Relaxed structures from a DFT study of interstitial H in amorphous In-Ga-Zn oxide (In:Ga:Zn = 2:1:1)

They can include metastable forms and reference structures, such as a clean host or a free molecule. Learned potentials proposed many of the starting structures, and made any amorphous part.

A periodic cell (Ga18HIn36O99Zn18, charge +1), relaxed in r2SCAN:
172
Lattice="13.0015 0 0 0 13.0015 0 0 0 13.0015" pbc="T T T"
O 3.22 1.746 0.038
O 0.498 0.398 0.056
O 12.071 6.33 0.105
Zn 7.273 2.868 0.157
In 2.766 3.706 0.184
O 0.743 4.183 0.302
Ga 2.154 12.531 0.396
In 9.543 12.645 0.437
O 7.792 6.281 0.483
O 11.237 11.389 0.539
O 6.642 0.989 0.582
In 1.111 6.408 0.582
Ga 7.755 8.132 0.717
In 3.835 8.643 0.711
O 9.542 8.703 0.67
O 4.394 10.655 0.714
O 5.678 3.978 0.85
O 3.17 5.613 0.931
Ga 9.208 5.215 0.971
O 5.442 7.412 1.031
Zn 4.773 1.413 1.076
O 1.881 8.28 1.184
O 11.402 3.536 1.34
O 1.124 11.233 1.425
Ga 10.008 2.409 1.495
O 8.5 3.581 1.668
O 12.109 8.654 1.732
O 3.279 0 1.828
In 12.478 12.641 1.805
Ga 0.771 9.487 1.944
O 8.875 11.456 2.04
O 10.554 0.727 2.117
In 10.41 9.918 2.117
O 2.417 3.301 2.352
In 0.203 3.553 2.382
O 10.077 5.918 2.429
O 7.302 8.812 2.432
Zn 6.889 0.723 2.606
O 1.022 5.714 2.726
Zn 7.249 10.684 2.742
In 4.197 11.325 2.702
Zn 2.416 1.401 2.814
O 5.441 2.051 2.847
Ga 2.905 5.112 2.773
O 0.396 1.264 2.855
In 6.192 4.051 2.905
Zn 11.381 7.247 2.933
In 5.617 7.624 3.142
O 4.148 9.169 3.083
O 6.06 12.048 3.266
O 4.667 5.646 3.417
O 11.506 11.338 3.405
O 7.448 5.523 3.699
O 10.098 8.624 3.846
O 0.872 9.429 3.808
In 9.645 12.456 3.838
O 8.286 1.108 3.869
Ga 9.258 5.235 3.918
O 10.06 3.644 4.392
O 3.078 1.335 4.644
O 12.994 3.32 4.617
Zn 8.326 9.064 4.616
O 3.31 11.445 4.605
Zn 5.022 1.747 4.742
O 2.515 4.755 4.681
Ga 12.695 10.569 4.69
O 8.24 11.059 4.689
In 12.613 1.056 4.835
In 1.028 6.368 4.802
O 11.968 6.491 4.758
In 2.809 9.438 4.829
O 6.589 7.966 5.031
O 0.598 12.138 5.006
Ga 9.314 2.092 5.064
O 5.863 3.591 5.057
O 2.784 7.377 5.079
O 10.642 0.779 5.189
Zn 11.599 4.471 5.406
In 4.415 5.105 5.54
Zn 6.697 11.93 5.48
Ga 2.349 12.759 5.503
In 1.955 2.987 5.59
O 9.388 6.145 5.584
Zn 7.386 6.276 5.558
In 10.666 7.947 5.863
O 5.74 0.473 5.983
O 11.841 9.724 6.08
O 1.127 1.241 6.272
O 8.775 8.754 6.566
O 8.611 2.391 6.703
Zn 6.913 3.346 6.67
O 3.709 3.376 6.678
O 4.125 9.277 6.652
O 1.611 9.532 6.765
In 6.091 8.772 6.917
O 1.153 6.128 6.995
O 4.683 6.364 7.132
O 7.32 5.253 7.211
In 2.827 7.553 7.218
O 6.76 10.742 7.207
O 11.322 4.622 7.309
O 2.944 12.558 7.347
In 9.355 5.496 7.798
In 8.953 10.39 7.783
In 4.96 0.668 7.861
H 1.984 5.198 7.938
In 12.927 10.204 7.908
O 10.697 7.183 7.967
In 3.037 10.549 8.04
O 9.441 12.347 8.027
O 12.635 12.367 8.061
O 6.374 2.335 8.248
In 1.203 0.765 8.328
In 8.291 1.093 8.362
O 0.389 2.719 8.376
In 12.599 6.105 8.377
Ga 3.763 3.507 8.473
O 2.41 4.789 8.761
In 6.06 6.015 8.846
O 10.923 10.167 8.795
O 3.423 1.723 8.887
In 11.452 3.199 8.94
O 6.172 8.08 8.881
Ga 11.05 12.615 8.961
O 6.498 12.812 9.016
O 10.412 1.398 9.129
O 12.868 8.075 9.148
Ga 6.33 10.985 9.164
O 2.968 7.687 9.289
O 9.567 4.101 9.41
Ga 11.046 8.43 9.4
O 1.444 10.444 9.418
O 4.591 10.434 9.386
O 5.109 4.259 9.454
O 7.901 10.052 9.628
O 8.039 6.252 9.737
Zn 1.122 3.542 9.98
Ga 6.361 2.921 10.101
O 12.534 4.807 10.068
Zn 4.653 8.479 10.126
Zn 8.009 8.114 10.344
O 1.273 1.21 10.42
O 7.963 1.766 10.376
In 3.089 5.864 10.54
In 1.433 8.714 10.623
Ga 8.696 4.905 10.825
O 10.038 8 10.815
O 11.65 12.596 10.807
In 3.297 1.354 11.014
Zn 9.826 1.844 11.035
O 5.026 6.515 10.998
O 5.341 1.711 11.064
O 2.735 3.781 11.073
O 11.74 2.473 11.313
O 5.972 11.389 11.327
In 6.829 0.286 11.48
Ga 12.789 0.949 11.454
O 7.125 4.086 11.465
O 1.635 6.846 11.586
O 3.536 9.207 11.632
Zn 7.756 10.434 11.666
O 12.701 9.319 11.765
Ga 4.278 10.925 11.837
Zn 12.056 11.04 11.784
O 8.57 12.11 11.754
O 3.05 12.304 11.792
O 7.185 8.703 12.062
In 11.931 4.399 12.257
O 9.835 4.833 12.262
In 11.206 8.082 12.577
In 5.833 5.745 12.769
O 9.317 1.69 12.902

A periodic cell (Ga18HIn36O99Zn18, charge +1), relaxed in HSE06:
172
Lattice="13.0015 0 0 0 13.0015 0 0 0 13.0015" pbc="T T T"
O 3.244 1.774 0.023
O 0.498 0.394 0.05
O 12.093 6.339 0.082
Zn 7.242 2.908 0.17
In 2.733 3.705 0.177
O 0.733 4.199 0.299
Ga 2.145 12.515 0.398
In 9.566 12.616 0.43
O 7.776 6.288 0.514
O 11.254 11.381 0.537
O 6.64 1.026 0.576
In 1.117 6.41 0.584
Ga 7.799 8.138 0.737
In 3.812 8.659 0.69
O 9.581 8.682 0.689
O 4.344 10.662 0.724
O 5.699 4.033 0.881
O 3.156 5.589 0.935
Ga 9.194 5.209 0.972
Zn 4.768 1.419 1.089
O 5.379 7.421 1.061
O 1.883 8.277 1.198
O 11.426 3.519 1.333
O 1.111 11.231 1.412
Ga 10.035 2.388 1.451
O 8.537 3.554 1.623
O 12.121 8.651 1.742
O 3.267 0.007 1.82
In 12.477 12.643 1.798
Ga 0.775 9.488 1.951
O 8.906 11.438 2.032
O 10.562 0.714 2.106
In 10.436 9.912 2.123
O 2.396 3.3 2.349
In 0.205 3.563 2.384
O 10.077 5.893 2.431
O 7.286 8.817 2.421
Zn 6.886 0.74 2.608
O 1.023 5.713 2.728
Zn 7.266 10.697 2.736
In 4.186 11.338 2.711
Zn 2.392 1.396 2.815
Ga 2.898 5.11 2.77
O 0.38 1.254 2.857
O 5.441 2.07 2.855
In 6.15 4.074 2.935
Zn 11.364 7.242 2.937
In 5.593 7.669 3.15
O 4.144 9.201 3.116
O 6.051 12.053 3.223
O 4.657 5.67 3.436
O 11.513 11.341 3.401
O 7.467 5.465 3.721
O 10.107 8.628 3.845
O 0.884 9.467 3.805
In 9.654 12.456 3.817
O 8.303 1.098 3.855
Ga 9.273 5.213 3.927
O 10.065 3.633 4.425
O 3.055 1.34 4.646
O 0.001 3.321 4.607
Zn 8.347 9.089 4.646
O 3.287 11.458 4.601
Zn 5.006 1.748 4.746
O 2.513 4.756 4.675
Ga 12.699 10.584 4.691
O 8.23 11.078 4.659
In 12.616 1.061 4.832
In 1.032 6.359 4.805
O 11.984 6.493 4.764
In 2.796 9.454 4.839
O 6.596 7.971 5.037
O 0.589 12.154 5.028
Ga 9.32 2.071 5.061
O 5.829 3.599 5.078
O 2.75 7.399 5.092
O 10.653 0.768 5.169
Zn 11.607 4.463 5.415
In 4.394 5.107 5.549
Zn 7.412 6.283 5.548
Zn 6.694 11.924 5.494
Ga 2.338 12.765 5.514
In 1.954 2.988 5.578
O 9.409 6.146 5.58
In 10.69 7.949 5.859
O 5.7 0.452 5.981
O 11.866 9.716 6.073
O 1.11 1.266 6.277
O 8.84 8.773 6.562
O 8.581 2.333 6.686
O 3.672 3.399 6.688
Zn 6.92 3.352 6.674
O 4.1 9.285 6.652
O 1.608 9.547 6.776
In 6.042 8.753 6.91
O 1.158 6.123 6.999
O 4.684 6.377 7.112
O 7.345 5.259 7.212
In 2.814 7.56 7.217
O 6.775 10.696 7.185
O 11.328 4.612 7.318
O 2.919 12.564 7.357
In 9.373 5.5 7.794
In 8.965 10.37 7.814
In 4.96 0.684 7.862
In 12.924 10.21 7.903
H 1.997 5.206 7.956
O 10.71 7.165 7.964
In 3.021 10.56 8.043
O 9.44 12.327 8.064
O 12.639 12.364 8.076
O 6.374 2.33 8.247
In 1.193 0.772 8.325
In 8.282 1.07 8.359
O 0.376 2.707 8.412
In 12.604 6.092 8.368
Ga 3.762 3.514 8.481
O 2.416 4.798 8.773
In 6.073 6.01 8.835
O 10.936 10.133 8.784
O 3.438 1.731 8.89
O 6.152 8.06 8.857
In 11.452 3.21 8.958
Ga 11.056 12.636 8.959
O 6.495 12.793 8.961
O 10.413 1.409 9.11
Ga 6.326 10.976 9.118
O 12.875 8.043 9.151
O 2.961 7.676 9.282
O 4.597 10.426 9.348
O 9.575 4.119 9.404
O 5.129 4.261 9.433
Ga 11.064 8.407 9.396
O 1.437 10.419 9.412
O 7.877 10.035 9.625
O 8.028 6.249 9.752
Zn 1.121 3.561 9.983
Ga 6.365 2.906 10.094
O 12.534 4.82 10.065
Zn 4.64 8.481 10.106
O 1.292 1.175 10.415
O 7.961 1.732 10.361
Zn 8.035 8.1 10.38
In 3.093 5.871 10.549
In 1.421 8.699 10.607
Ga 8.693 4.896 10.823
O 10.059 8.001 10.815
O 11.653 12.61 10.802
In 3.301 1.35 11.013
O 5.343 1.687 11.037
Zn 9.836 1.809 11.015
O 5.018 6.5 11.021
O 2.73 3.798 11.075
O 11.764 2.486 11.3
O 5.944 11.419 11.323
Ga 12.802 0.957 11.446
In 6.833 0.294 11.507
O 7.138 4.056 11.453
O 1.67 6.869 11.605
O 3.546 9.223 11.623
Zn 7.698 10.439 11.648
O 12.695 9.316 11.743
Ga 4.268 10.938 11.849
Zn 12.068 11.047 11.781
O 8.538 12.098 11.788
O 3.045 12.313 11.799
O 7.208 8.693 12.09
In 11.924 4.405 12.262
O 9.835 4.86 12.261
In 11.223 8.081 12.57
In 5.812 5.79 12.806
O 9.382 1.633 12.876

A periodic cell (Ga18HIn36O99Zn18, charge -1), relaxed in r2SCAN:
172
Lattice="13.0015 0 0 0 13.0015 0 0 0 13.0015" pbc="T T T"
O 3.214 1.656 0.049
In 2.815 3.637 0.022
O 0.491 0.438 0.062
Zn 7.225 2.842 0.183
O 0.831 4.275 0.225
O 12.056 6.37 0.188
O 7.723 6.26 0.419
In 1.204 6.412 0.486
Ga 2.183 12.652 0.453
O 6.677 0.94 0.612
Ga 7.848 8.103 0.609
O 9.588 8.756 0.623
O 11.271 11.393 0.617
In 9.563 12.607 0.552
In 3.876 8.675 0.829
O 4.608 10.643 0.841
O 5.684 3.958 0.916
Ga 9.121 5.196 0.938
Zn 4.794 1.37 1.118
O 5.277 7.237 1.122
O 1.874 8.305 1.109
O 11.449 3.54 1.293
O 1.169 11.275 1.428
Ga 10.059 2.404 1.497
O 8.507 3.543 1.648
O 12.144 8.651 1.689
O 3.322 0.02 1.912
Ga 0.778 9.521 1.923
In 12.53 12.666 1.886
O 10.618 0.742 2.164
O 2.536 3.443 2.22
H 2.794 6.343 2.172
O 7.224 8.771 2.243
In 10.463 9.827 2.235
O 8.92 11.425 2.191
O 10.011 5.979 2.339
In 0.237 3.604 2.381
Zn 11.769 6.768 2.368
Zn 7.21 10.603 2.498
Zn 6.979 0.661 2.646
O 0.452 5.746 2.632
O 0.47 1.456 2.796
In 4.231 11.329 2.805
Zn 2.497 1.544 2.912
O 5.548 2.001 2.864
In 6.287 3.992 2.96
Ga 3.084 5.063 2.972
In 5.693 7.533 3.149
O 4.159 9.08 3.137
O 6.188 11.941 3.339
O 11.612 11.327 3.445
O 4.814 5.516 3.595
O 7.449 5.574 3.7
O 0.946 9.466 3.762
O 8.378 1.073 3.884
Ga 9.274 5.359 3.893
O 9.854 8.694 3.869
In 9.782 12.427 3.97
O 10.012 3.705 4.302
O 3.236 1.204 4.606
O 12.939 3.472 4.729
O 2.459 4.706 4.699
In 0.911 6.303 4.691
O 3.456 11.352 4.705
In 12.76 1.257 4.833
Zn 5.071 1.663 4.75
O 11.873 6.5 4.77
Zn 8.263 9.259 4.777
Ga 12.94 10.657 4.799
O 0.727 12.353 4.763
In 2.802 9.361 4.888
Ga 9.382 2.127 5.04
O 6.586 8.047 5.029
O 5.89 3.472 5.142
O 8.497 11.199 5.13
O 10.78 0.894 5.171
O 2.506 7.364 5.324
Zn 11.454 4.585 5.404
Zn 6.757 11.946 5.494
Ga 2.457 12.764 5.466
O 9.378 6.146 5.593
Zn 7.404 6.358 5.596
In 4.399 4.86 5.658
In 10.653 7.995 5.724
O 5.874 0.504 6.037
O 11.811 9.786 6.004
O 1.237 1.44 6.276
In 1.438 3.554 6.381
O 1.436 10.257 6.416
O 8.801 8.7 6.622
O 8.7 2.418 6.693
Zn 7.004 3.357 6.716
O 0.983 5.722 6.847
O 3.881 9.068 6.76
In 5.887 8.717 6.911
O 3.468 3.531 6.979
O 4.791 6.335 7.073
O 6.646 10.668 7.144
O 7.332 5.272 7.219
O 11.262 4.579 7.338
O 3.013 12.598 7.32
In 2.804 7.018 7.41
In 8.913 10.46 7.629
In 9.344 5.522 7.841
In 12.864 10.334 7.821
In 4.976 0.716 7.856
O 10.699 7.186 7.926
In 2.989 10.55 7.955
O 9.427 12.382 8.039
O 12.604 12.486 7.998
In 1.288 0.793 8.259
O 6.473 2.324 8.277
In 12.558 6.119 8.307
In 8.308 1.118 8.356
O 0.518 2.909 8.359
O 10.908 10.234 8.741
Ga 3.614 3.613 8.84
O 6.219 8.083 8.841
O 3.463 1.705 8.898
In 6.073 6.003 8.894
Ga 11.046 12.631 8.948
In 11.469 3.219 8.986
O 2.547 5.189 8.97
O 12.891 8.123 8.973
O 6.509 12.8 8.998
O 10.444 1.427 9.12
Ga 6.315 10.981 9.087
O 2.958 7.888 9.292
Ga 11.052 8.482 9.297
O 4.579 10.446 9.302
O 1.401 10.499 9.306
O 9.551 4.075 9.433
O 5.208 4.215 9.521
O 7.916 10.1 9.558
O 8.078 6.24 9.735
Zn 1.145 3.956 9.925
Ga 6.391 2.864 10.135
O 12.452 4.903 10.074
Zn 4.707 8.573 10.11
Zn 8.011 8.14 10.226
O 1.273 0.865 10.33
O 8.004 1.705 10.418
In 1.363 8.815 10.523
In 3.127 6.13 10.742
O 10.075 8.034 10.737
Ga 8.684 4.88 10.839
O 11.562 12.645 10.823
O 2.71 3.409 10.865
O 5.173 6.625 10.873
In 3.271 1.242 10.974
O 5.35 1.661 11.103
Zn 9.885 1.749 11.053
O 11.824 2.501 11.261
O 5.987 11.359 11.321
Ga 12.825 0.931 11.411
In 6.854 0.244 11.497
O 7.144 4.037 11.508
O 1.378 6.964 11.471
O 12.637 9.404 11.646
Zn 7.793 10.416 11.595
O 3.624 9.21 11.717
Zn 11.978 11.11 11.837
O 8.587 12.074 11.863
O 3.095 12.248 11.892
O 7.221 8.681 11.986
Ga 4.349 10.911 11.976
In 11.929 4.412 12.284
O 9.846 4.856 12.263
In 11.229 8.125 12.506
In 5.694 5.708 12.736
O 3.418 5.577 12.792
O 9.414 1.633 12.92

A periodic cell (Ga18HIn36O99Zn18, charge -1), relaxed in HSE06:
172
Lattice="13.0015 0 0 0 13.0015 0 0 0 13.0015" pbc="T T T"
O 3.232 1.695 0.036
In 2.798 3.656 0.028
O 0.501 0.458 0.051
Zn 7.183 2.901 0.195
O 0.829 4.306 0.224
O 12.075 6.387 0.178
Ga 2.179 12.651 0.442
O 7.715 6.28 0.49
In 1.215 6.42 0.47
In 9.63 12.571 0.474
O 6.657 1.008 0.59
O 11.331 11.389 0.565
Ga 7.848 8.126 0.712
O 9.608 8.713 0.678
In 3.846 8.688 0.794
O 4.434 10.666 0.813
O 5.701 4.037 0.945
Ga 9.115 5.197 0.956
Zn 4.775 1.374 1.132
O 5.27 7.305 1.148
O 1.866 8.303 1.108
O 11.477 3.525 1.271
Ga 10.085 2.383 1.431
O 1.159 11.283 1.407
O 8.55 3.514 1.594
O 12.157 8.662 1.677
O 3.292 0.047 1.9
Ga 0.785 9.534 1.92
In 12.537 12.671 1.857
O 10.642 0.733 2.126
O 8.996 11.415 2.096
O 2.522 3.468 2.224
H 2.773 6.37 2.181
Zn 11.772 6.756 2.305
O 7.223 8.823 2.332
In 10.481 9.809 2.257
In 0.236 3.614 2.384
O 10.032 5.939 2.362
Zn 6.961 0.704 2.618
O 0.435 5.744 2.66
Zn 7.343 10.676 2.748
O 0.451 1.464 2.793
In 4.208 11.346 2.78
Zn 2.471 1.553 2.919
O 5.53 2.046 2.864
In 6.251 4.021 2.985
Ga 3.084 5.084 2.972
In 5.653 7.615 3.177
O 4.131 9.106 3.157
O 6.11 12.025 3.232
O 11.612 11.331 3.424
O 4.812 5.56 3.607
O 7.484 5.499 3.732
O 8.393 1.084 3.833
O 0.949 9.5 3.752
Ga 9.305 5.347 3.929
O 9.916 8.664 3.885
In 9.779 12.45 3.863
O 10.022 3.697 4.363
O 3.206 1.218 4.616
Zn 5.051 1.653 4.743
O 12.954 3.456 4.733
O 2.465 4.732 4.698
In 0.908 6.286 4.71
O 8.29 11.142 4.726
O 3.432 11.367 4.677
In 12.75 1.254 4.823
Zn 8.298 9.172 4.796
Ga 12.933 10.676 4.784
O 0.714 12.366 4.765
O 11.894 6.473 4.874
In 2.784 9.384 4.896
Ga 9.383 2.1 5.03
O 10.773 0.856 5.129
O 6.589 8.003 5.071
O 5.864 3.475 5.158
Zn 11.477 4.56 5.435
O 2.43 7.411 5.381
Zn 6.733 11.93 5.516
Ga 2.447 12.762 5.464
O 9.371 6.168 5.614
Zn 7.389 6.293 5.594
In 4.386 4.854 5.659
In 10.697 7.994 5.746
O 5.831 0.475 6.036
O 11.842 9.791 6.007
O 1.202 1.439 6.284
In 1.437 3.535 6.379
O 1.445 10.297 6.419
O 8.897 8.767 6.63
O 8.656 2.324 6.669
Zn 7.003 3.337 6.72
O 3.895 9.103 6.736
O 0.997 5.672 6.862
In 5.875 8.726 6.912
O 3.453 3.527 6.966
O 4.774 6.31 7.069
O 6.727 10.638 7.149
O 7.35 5.246 7.247
O 3.003 12.611 7.323
O 11.249 4.559 7.36
In 2.801 6.988 7.417
In 12.87 10.346 7.81
In 8.963 10.376 7.828
In 4.967 0.722 7.862
In 9.353 5.524 7.854
In 2.985 10.561 7.939
O 10.709 7.159 7.961
O 12.614 12.482 8.008
O 9.441 12.337 8.067
In 1.287 0.803 8.255
In 8.285 1.069 8.349
O 6.463 2.302 8.273
In 12.561 6.081 8.29
O 0.51 2.907 8.358
Ga 3.636 3.62 8.816
O 6.195 8.064 8.816
O 10.95 10.172 8.782
O 3.467 1.721 8.896
In 6.087 6.003 8.9
Ga 11.064 12.674 8.941
In 11.479 3.226 9.005
O 2.572 5.179 8.979
O 12.922 8.06 8.96
O 6.505 12.78 8.95
O 10.44 1.442 9.088
Ga 6.312 10.974 9.069
O 2.964 7.858 9.276
Ga 11.114 8.427 9.338
O 4.583 10.444 9.263
O 1.403 10.456 9.285
O 9.568 4.089 9.449
O 5.229 4.215 9.495
O 7.868 10.06 9.626
O 8.073 6.243 9.761
Zn 1.158 3.948 9.912
Ga 6.396 2.853 10.121
O 12.467 4.905 10.074
Zn 4.692 8.567 10.078
O 1.273 0.898 10.317
O 7.994 1.672 10.389
Zn 8.051 8.104 10.353
In 1.367 8.773 10.488
In 3.152 6.102 10.747
O 10.099 8.016 10.763
O 11.587 12.653 10.802
O 2.714 3.431 10.884
Ga 8.689 4.876 10.85
O 5.181 6.611 10.892
In 3.265 1.28 10.974
Zn 9.872 1.764 11.012
O 5.347 1.646 11.064
O 11.832 2.519 11.242
O 5.933 11.398 11.33
Ga 12.831 0.951 11.405
In 6.843 0.263 11.53
O 7.162 4.013 11.491
O 1.424 6.958 11.47
O 12.625 9.368 11.585
O 3.618 9.213 11.681
Zn 7.685 10.426 11.652
Zn 12.031 11.1 11.789
Ga 4.289 10.93 11.946
O 8.534 12.064 11.869
O 3.06 12.283 11.862
O 7.232 8.671 12.073
In 11.929 4.424 12.282
O 9.85 4.894 12.274
In 11.232 8.142 12.526
O 3.425 5.583 12.81
In 5.685 5.775 12.783
O 9.49 1.576 12.873

A periodic cell (Ga18In36O99Zn18), relaxed in r2SCAN:
171
Lattice="13.0015 0 0 0 13.0015 0 0 0 13.0015" pbc="T T T"
O 0.475 0.429 0.045
O 3.197 1.664 0.026
In 2.841 3.654 0.068
Zn 7.225 2.854 0.169
O 12.078 6.317 0.184
O 0.816 4.21 0.267
Ga 2.154 12.613 0.421
O 7.718 6.277 0.455
In 1.168 6.412 0.481
O 11.248 11.422 0.548
In 9.551 12.672 0.455
O 6.65 0.962 0.587
Ga 7.801 8.123 0.707
O 9.585 8.682 0.68
In 3.854 8.657 0.776
O 4.491 10.638 0.79
O 5.638 3.961 0.867
Ga 9.127 5.214 0.937
Zn 4.76 1.336 1.095
O 5.367 7.337 1.107
O 1.883 8.266 1.159
O 11.433 3.553 1.324
O 1.135 11.25 1.412
Ga 10.024 2.432 1.502
O 8.483 3.572 1.659
O 12.127 8.675 1.691
In 12.51 12.667 1.845
Ga 0.787 9.499 1.941
O 3.287 12.993 1.875
O 10.591 0.756 2.12
In 10.46 9.959 2.114
O 8.909 11.475 2.064
O 2.545 3.309 2.232
In 0.249 3.544 2.342
O 9.967 5.94 2.393
O 7.285 8.805 2.395
Zn 6.931 0.685 2.606
O 1.231 5.708 2.632
Zn 7.288 10.674 2.73
O 0.446 1.397 2.793
O 5.48 2.011 2.844
Zn 11.273 7.281 2.83
In 4.199 11.3 2.768
Zn 2.468 1.437 2.931
In 6.146 4.014 2.918
Ga 2.893 4.914 3.044
O 4.127 9.073 3.135
In 5.656 7.57 3.167
O 6.089 12.017 3.289
O 4.585 5.553 3.439
O 11.591 11.348 3.42
O 7.312 5.575 3.713
O 10.045 8.639 3.791
O 0.917 9.434 3.786
O 8.326 1.063 3.867
Ga 9.137 5.279 3.88
In 9.742 12.451 3.876
O 9.936 3.677 4.318
O 3.205 1.177 4.637
O 12.905 3.497 4.615
O 11.908 6.531 4.629
Zn 8.313 9.106 4.648
Zn 5.049 1.631 4.734
In 0.941 6.332 4.722
O 8.302 11.084 4.721
O 3.426 11.335 4.681
In 12.719 1.242 4.815
O 2.434 4.64 4.816
Ga 12.906 10.649 4.79
O 0.694 12.334 4.806
In 2.795 9.353 4.906
Ga 9.327 2.091 5.043
O 10.734 0.865 5.142
O 5.84 3.497 5.101
O 6.572 8.009 5.051
Zn 11.419 4.56 5.342
O 2.574 7.336 5.331
O 9.371 6.158 5.541
Zn 6.725 11.919 5.477
Ga 2.437 12.722 5.471
Zn 7.365 6.333 5.628
In 4.37 4.867 5.658
In 10.67 7.99 5.798
O 5.864 0.489 6.039
O 11.8 9.783 6.017
O 1.16 1.466 6.272
In 1.425 3.545 6.398
O 1.431 10.221 6.443
O 8.826 8.754 6.548
O 8.643 2.387 6.688
Zn 6.951 3.338 6.693
O 0.947 5.737 6.831
O 3.894 9.087 6.767
In 5.897 8.746 6.914
O 3.486 3.49 6.972
O 4.805 6.323 7.064
O 7.341 5.242 7.226
O 6.705 10.679 7.163
O 11.252 4.575 7.287
O 2.975 12.603 7.328
In 2.819 7.009 7.429
In 9.344 5.497 7.83
In 12.85 10.331 7.838
In 8.917 10.387 7.761
In 4.941 0.728 7.853
O 10.69 7.175 7.925
In 2.963 10.543 7.974
O 9.417 12.351 8.017
O 12.59 12.481 8.001
In 1.266 0.8 8.254
In 8.263 1.085 8.34
O 6.427 2.321 8.261
In 12.562 6.098 8.323
O 0.513 2.931 8.354
Ga 3.629 3.631 8.808
O 6.186 8.081 8.846
O 10.897 10.181 8.773
O 3.43 1.726 8.911
O 2.547 5.194 8.936
In 6.073 6.01 8.898
Ga 11.027 12.663 8.935
In 11.465 3.219 8.964
O 12.891 8.095 8.978
O 6.48 12.802 9.002
O 10.416 1.44 9.09
Ga 6.297 10.983 9.116
O 2.945 7.87 9.296
O 4.56 10.45 9.306
O 1.374 10.491 9.33
O 9.563 4.09 9.44
Ga 11.074 8.441 9.352
O 5.207 4.234 9.516
O 7.879 10.066 9.614
O 8.063 6.254 9.743
Zn 1.152 3.94 9.928
Ga 6.382 2.88 10.123
O 12.449 4.881 10.066
Zn 4.668 8.555 10.092
O 1.239 0.972 10.326
Zn 8.02 8.122 10.33
O 7.977 1.718 10.383
In 1.367 8.79 10.533
Ga 8.682 4.896 10.842
In 3.11 6.052 10.783
O 10.07 7.983 10.768
O 11.556 12.631 10.8
O 2.741 3.537 10.909
O 5.128 6.603 10.914
In 3.247 1.279 10.975
Zn 9.836 1.833 11.021
O 5.328 1.684 11.084
O 11.778 2.498 11.261
O 5.949 11.362 11.318
Ga 12.79 0.932 11.407
In 6.812 0.259 11.471
O 7.147 4.047 11.5
O 1.374 6.924 11.457
O 12.601 9.349 11.634
O 3.564 9.201 11.678
Zn 7.741 10.437 11.655
Zn 11.965 11.067 11.769
O 8.556 12.102 11.794
O 3.045 12.258 11.839
Ga 4.289 10.911 11.924
O 7.215 8.699 12.064
In 11.924 4.395 12.294
O 9.842 4.873 12.265
In 11.224 8.053 12.546
In 5.703 5.742 12.765
O 9.367 1.706 12.899
O 3.347 5.651 12.983
